Relaxed structures from a DFT study of PF2 adsorbed on Ni/Si-terminated NiSi(010) (axes b < a < c)

They can include metastable forms and reference structures, such as a clean host or a free molecule. Learned potentials proposed many of the starting structures, and made any amorphous part.

A slab (F2Ni40PSi40), relaxed in rev-vdW-DF2 with the first 32 atoms held:
83
Lattice="11.2008 0 0 -5.6004 10.3126 0 0 0 22.5" pbc="T T F"
Ni 1.742 0.04 6
Ni 7.342 0.04 6
Si -0.473 0.931 6
Si 5.128 0.931 6
Ni 1.058 2.618 6
Ni 6.659 2.618 6
Si 3.273 3.509 6
Si 8.873 3.509 6
Ni 1.742 5.196 6
Ni 7.343 5.196 6
Si -0.473 6.087 6
Si 5.128 6.087 6
Ni 1.058 7.774 6
Ni 6.659 7.774 6
Si -2.328 8.666 6
Si 3.273 8.666 6
Si 2.328 1.647 7.682
Si 7.928 1.647 7.682
Ni -1.058 2.538 7.682
Ni 4.542 2.538 7.682
Si 0.473 4.225 7.682
Si 6.073 4.225 7.682
Ni -1.742 5.117 7.682
Ni 3.858 5.117 7.682
Si -3.273 6.803 7.682
Si 2.328 6.803 7.682
Ni -1.058 7.695 7.682
Ni 4.542 7.695 7.682
Si 0.473 9.382 7.682
Si 6.073 9.382 7.682
Ni -1.742 10.273 7.682
Ni 3.858 10.273 7.682
Ni 1.048 2.623 9.328
Si 3.255 3.536 9.333
Si 8.854 3.51 9.339
Si -0.457 6.093 9.338
Ni 1.061 7.785 9.346
Si -2.338 8.672 9.34
Ni 1.74 0.045 9.367
Ni 7.342 0.045 9.364
Si -0.481 0.935 9.35
Si 5.142 0.916 9.353
Ni 6.652 2.629 9.354
Ni 1.743 5.221 9.378
Ni 7.348 5.211 9.355
Si 5.136 6.103 9.359
Ni 6.665 7.791 9.399
Si 3.262 8.674 9.354
Si 2.348 1.649 11.01
Ni -1.099 2.53 11.019
Ni 4.532 2.559 10.964
Si 0.476 4.154 11.007
Si 6.068 4.235 11.03
Ni -1.727 5.103 11.006
Ni 3.884 5.144 11.044
Ni -1.07 7.677 10.993
Ni 4.517 7.717 11.041
Si 0.473 9.335 11.045
Si 6.032 9.414 11.042
Ni -1.716 10.263 11.046
Ni 3.845 10.288 11.043
Si 7.904 1.637 11.056
Si -3.227 6.804 11.064
Si 2.31 6.844 11.095
Ni 1.78 5.168 12.527
Si -0.303 5.971 12.542
Ni 6.687 7.851 12.543
Ni 1.715 0.115 12.562
Ni 7.277 0.072 12.605
Si 5.142 0.991 12.641
Ni 1.084 2.63 12.576
Ni 6.639 2.669 12.582
Ni 7.35 5.231 12.581
Si -0.422 0.935 12.695
Si 3.239 3.437 12.673
Si 8.788 3.478 12.674
Si 5.242 6.106 12.65
Si -2.38 8.739 12.725
Si 3.173 8.669 12.672
Ni 1.005 7.822 12.795
P -0.594 8.359 14.181
F -1.127 7.198 15.171
F -0.45 9.462 15.343

A slab (F2Ni40PSi40), relaxed in rev-vdW-DF2 with the first 32 atoms held:
83
Lattice="11.2008 0 0 -5.6004 10.3126 0 0 0 22.5" pbc="T T F"
Ni 1.742 0.04 6
Ni 7.342 0.04 6
Si -0.473 0.931 6
Si 5.128 0.931 6
Ni 1.058 2.618 6
Ni 6.659 2.618 6
Si 3.273 3.509 6
Si 8.873 3.509 6
Ni 1.742 5.196 6
Ni 7.343 5.196 6
Si -0.473 6.087 6
Si 5.128 6.087 6
Ni 1.058 7.774 6
Ni 6.659 7.774 6
Si -2.328 8.666 6
Si 3.273 8.666 6
Si 2.328 1.647 7.682
Si 7.928 1.647 7.682
Ni -1.058 2.538 7.682
Ni 4.542 2.538 7.682
Si 0.473 4.225 7.682
Si 6.073 4.225 7.682
Ni -1.742 5.117 7.682
Ni 3.858 5.117 7.682
Si -3.273 6.803 7.682
Si 2.328 6.803 7.682
Ni -1.058 7.695 7.682
Ni 4.542 7.695 7.682
Si 0.473 9.382 7.682
Si 6.073 9.382 7.682
Ni -1.742 10.273 7.682
Ni 3.858 10.273 7.682
Si 5.152 0.932 9.346
Si 3.244 3.52 9.328
Ni 1.73 5.214 9.347
Si 5.145 6.103 9.324
Ni 1.041 7.786 9.344
Ni 6.66 7.783 9.336
Si 3.259 8.681 9.347
Ni 1.738 0.041 9.383
Ni 7.352 0.055 9.381
Si -0.473 0.937 9.359
Ni 1.045 2.63 9.362
Ni 6.68 2.632 9.388
Si 8.89 3.52 9.365
Ni 7.361 5.203 9.365
Si -0.487 6.088 9.367
Si -2.334 8.657 9.353
Si 2.38 1.654 11.009
Ni 4.528 2.547 10.966
Si 0.475 4.234 11.044
Si 6.017 4.272 11.005
Ni 3.853 5.147 10.963
Si -3.281 6.794 11.047
Si 2.315 6.815 11.02
Ni 4.509 7.691 10.997
Si 6.06 9.332 11.03
Si 0.454 9.351 11.038
Ni -1.73 10.252 11.008
Si 7.978 1.659 11.074
Ni -1.059 2.551 11.052
Ni -1.714 5.125 11.106
Ni -1.087 7.677 11.051
Ni 3.894 10.278 11.069
Ni 1.762 0.065 12.52
Ni 1.144 2.672 12.539
Ni 6.574 2.675 12.49
Ni 7.34 0.065 12.557
Si 5.201 0.898 12.623
Si 3.273 3.52 12.649
Ni 1.781 5.238 12.57
Ni 7.252 5.252 12.588
Ni 1.071 7.81 12.597
Ni 6.634 7.787 12.59
Si -0.331 0.925 12.66
Si 8.692 3.525 12.688
Si -0.354 6.074 12.709
Si 5.112 6.072 12.698
Si -2.423 8.623 12.693
Si 3.198 8.626 12.661
P 9.694 2.134 14.207
F -0.449 2.899 15.137
F 8.789 1.583 15.407

A slab (F2Ni40PSi40), relaxed in rev-vdW-DF2 with the first 32 atoms held:
83
Lattice="11.2008 0 0 -5.6004 10.3126 0 0 0 22.5" pbc="T T F"
Ni 1.742 0.04 6
Ni 7.342 0.04 6
Si -0.473 0.931 6
Si 5.128 0.931 6
Ni 1.058 2.618 6
Ni 6.659 2.618 6
Si 3.273 3.509 6
Si 8.873 3.509 6
Ni 1.742 5.196 6
Ni 7.343 5.196 6
Si -0.473 6.087 6
Si 5.128 6.087 6
Ni 1.058 7.774 6
Ni 6.659 7.774 6
Si -2.328 8.666 6
Si 3.273 8.666 6
Si 2.328 1.647 7.682
Si 7.928 1.647 7.682
Ni -1.058 2.538 7.682
Ni 4.542 2.538 7.682
Si 0.473 4.225 7.682
Si 6.073 4.225 7.682
Ni -1.742 5.117 7.682
Ni 3.858 5.117 7.682
Si -3.273 6.803 7.682
Si 2.328 6.803 7.682
Ni -1.058 7.695 7.682
Ni 4.542 7.695 7.682
Si 0.473 9.382 7.682
Si 6.073 9.382 7.682
Ni -1.742 10.273 7.682
Ni 3.858 10.273 7.682
Si -0.448 0.932 9.346
Si 8.844 3.52 9.328
Ni 7.33 5.214 9.347
Si -0.455 6.103 9.324
Ni 1.06 7.783 9.336
Ni 6.642 7.786 9.344
Si -2.341 8.681 9.346
Ni 7.338 0.041 9.383
Ni 1.752 0.055 9.381
Si 5.127 0.937 9.359
Ni 1.08 2.632 9.388
Ni 6.645 2.63 9.362
Si 3.289 3.52 9.365
Ni 1.761 5.203 9.365
Si 5.113 6.088 9.368
Si 3.266 8.657 9.353
Si 7.98 1.654 11.009
Ni -1.073 2.548 10.966
Si 6.075 4.234 11.044
Si 0.417 4.272 11.005
Ni -1.747 5.147 10.963
Si -3.286 6.815 11.02
Si 2.319 6.793 11.047
Ni -1.092 7.691 10.997
Si 0.459 9.332 11.03
Si 6.054 9.351 11.038
Ni 3.871 10.252 11.008
Si 2.377 1.659 11.074
Ni 4.542 2.551 11.053
Ni 3.886 5.124 11.107
Ni 4.513 7.677 11.051
Ni -1.706 10.278 11.069
Ni 7.361 0.066 12.52
Ni 0.974 2.675 12.491
Ni 6.744 2.672 12.539
Ni 1.74 0.065 12.557
Si -0.399 0.898 12.623
Si 8.872 3.52 12.649
Ni 7.381 5.238 12.571
Ni 1.652 5.252 12.588
Ni 1.034 7.788 12.59
Ni 6.671 7.81 12.597
Si 5.269 0.925 12.66
Si 3.093 3.525 12.69
Si -0.487 6.072 12.698
Si 5.246 6.075 12.709
Si -2.403 8.626 12.66
Si 3.177 8.624 12.693
P 4.096 2.134 14.209
F 5.152 2.896 15.143
F 3.189 1.58 15.405

A slab (F2Ni40PSi40), relaxed in rev-vdW-DF2 with the first 32 atoms held:
83
Lattice="11.2008 0 0 -5.6004 10.3126 0 0 0 22.5" pbc="T T F"
Ni 1.742 0.04 6
Ni 7.342 0.04 6
Si -0.473 0.931 6
Si 5.128 0.931 6
Ni 1.058 2.618 6
Ni 6.659 2.618 6
Si 3.273 3.509 6
Si 8.873 3.509 6
Ni 1.742 5.196 6
Ni 7.343 5.196 6
Si -0.473 6.087 6
Si 5.128 6.087 6
Ni 1.058 7.774 6
Ni 6.659 7.774 6
Si -2.328 8.666 6
Si 3.273 8.666 6
Si 2.328 1.647 7.682
Si 7.928 1.647 7.682
Ni -1.058 2.538 7.682
Ni 4.542 2.538 7.682
Si 0.473 4.225 7.682
Si 6.073 4.225 7.682
Ni -1.742 5.117 7.682
Ni 3.858 5.117 7.682
Si -3.273 6.803 7.682
Si 2.328 6.803 7.682
Ni -1.058 7.695 7.682
Ni 4.542 7.695 7.682
Si 0.473 9.382 7.682
Si 6.073 9.382 7.682
Ni -1.742 10.273 7.682
Ni 3.858 10.273 7.682
Si 5.131 0.931 9.349
Ni 1.054 2.626 9.34
Si 3.261 3.511 9.339
Ni 1.767 5.219 9.326
Si -0.463 6.099 9.348
Ni 1.738 0.049 9.358
Ni 7.342 0.065 9.373
Si -0.472 0.939 9.354
Ni 6.656 2.62 9.376
Si 8.862 3.499 9.36
Ni 7.349 5.195 9.36
Si 5.135 6.101 9.35
Ni 1.055 7.792 9.381
Ni 6.663 7.784 9.366
Si -2.338 8.66 9.356
Si 3.267 8.699 9.357
Ni -1.069 2.541 11.019
Ni 4.497 2.528 11.009
Si 0.511 4.237 10.964
Si 6.034 4.211 11.006
Ni -1.711 5.081 11.003
Ni 3.876 5.117 11.014
Si -3.258 6.757 11.048
Si 2.351 6.797 11.041
Ni 4.526 7.72 11.024
Si 0.433 9.391 11.036
Si 6.073 9.379 11.036
Ni -1.758 10.278 11.008
Ni 9.47 0.005 11.067
Si 2.286 1.669 11.062
Si 7.952 1.714 11.098
Ni -1.089 7.679 11.056
Ni 1.765 0.071 12.585
Ni 7.277 0.109 12.569
Ni 6.517 2.643 12.617
Ni 7.291 5.149 12.56
Ni 1.759 5.227 12.56
Si 5.196 6.081 12.648
Ni 1.05 7.806 12.562
Ni 6.665 7.796 12.56
Si 3.151 8.68 12.638
Si -0.354 0.849 12.689
Si 5.098 0.887 12.703
Ni 0.934 2.715 12.655
Si 3.172 3.46 12.668
Si -0.396 6.075 12.732
Si -2.406 8.635 12.685
Si -1.176 3.827 13.009
P 8.034 3.224 13.985
F 8.426 1.95 14.917
F 7.766 4.2 15.241
